Relaxed surfaces of Fe13Co2 (C2/m)

Miller indices refer to the conventional cell with roughly a = 12.1 Å, b = 4.0 Å, c = 7.4 Å, beta = 105.8°. A slab's termination, or an adsorbate's site, needn't be the most stable one. Unless it was free, the lattice is the bulk crystal's, which may come from another functional.

A (010) slab with CH3 added as an adsorbate (CCo10Fe65H3, net moment 188.3 μB), relaxed in RPBE with the first 45 atoms held:
79
Lattice="7.4787 0 0 3.3202 11.7381 0 0 0 22.2703" pbc="T T F"
Fe 0 0 5.826
Fe 4.729 0.793 5.819
Fe 1.953 1.559 5.794
Fe 3.853 3.139 5.829
Fe 8.573 3.898 5.833
Fe 5.833 4.676 5.824
Fe 3.04 5.479 5.798
Fe 7.759 6.259 5.798
Fe 4.966 7.062 5.824
Fe 2.226 7.84 5.833
Fe 6.946 8.599 5.829
Fe 8.846 10.179 5.794
Fe 6.07 10.945 5.819
Co 6.651 2.342 5.903
Co 4.148 9.396 5.903
Fe 6.09 0.376 7.842
Fe 3.318 1.185 7.839
Fe 0.56 1.961 7.848
Fe 5.273 2.736 7.848
Co 2.491 3.521 7.841
Fe 7.199 4.318 7.843
Fe 4.421 5.081 7.837
Fe 1.66 5.869 7.837
Fe 6.378 6.658 7.837
Fe 3.6 7.42 7.843
Co 8.308 8.217 7.841
Fe 5.526 9.002 7.848
Fe 10.239 9.777 7.848
Fe 7.481 10.553 7.839
Fe 4.709 11.362 7.842
Fe 0 0 9.885
Fe 4.715 0.791 9.885
Fe 1.947 1.558 9.885
Co 6.649 2.348 9.885
Fe 3.856 3.139 9.885
Fe 1.106 3.907 9.885
Fe 5.82 4.685 9.885
Fe 3.044 5.486 9.885
Fe 7.755 6.252 9.885
Fe 4.978 7.053 9.885
Fe 2.214 7.831 9.885
Fe 6.943 8.599 9.885
Co 4.15 9.39 9.885
Fe 8.852 10.18 9.885
Fe 6.084 10.947 9.885
Fe 6.094 0.373 11.926
Fe 3.318 1.188 11.932
Fe 0.561 1.962 11.919
Fe 5.274 2.736 11.921
Co 2.492 3.523 11.93
Fe 7.199 4.317 11.924
Fe 4.421 5.083 11.936
Fe 1.661 5.871 11.93
Fe 6.376 6.657 11.93
Fe 3.604 7.422 11.933
Co 8.3 8.222 11.938
Fe 5.524 9.002 11.92
Fe 2.77 9.775 11.938
Fe 7.482 10.553 11.927
Fe 4.708 11.36 11.928
Co 6.662 2.339 13.864
Fe 3.855 3.134 13.946
Fe 8.565 3.904 13.94
Fe 5.831 4.667 13.938
Fe 9.684 7.832 13.925
Co 4.17 9.39 13.906
Fe 6.096 11.001 13.932
Fe 3.326 11.732 13.936
Fe 4.749 0.798 13.95
Fe 1.941 1.576 13.976
Fe 3.038 5.477 13.966
Fe 7.753 6.254 13.954
Fe 4.979 7.043 13.969
Fe 6.912 8.597 13.973
Fe 8.838 10.174 13.969
C 5.331 8.446 15.592
H 4.608 9.24 15.912
H 6.31 8.781 16.013
H 5.051 7.541 16.169
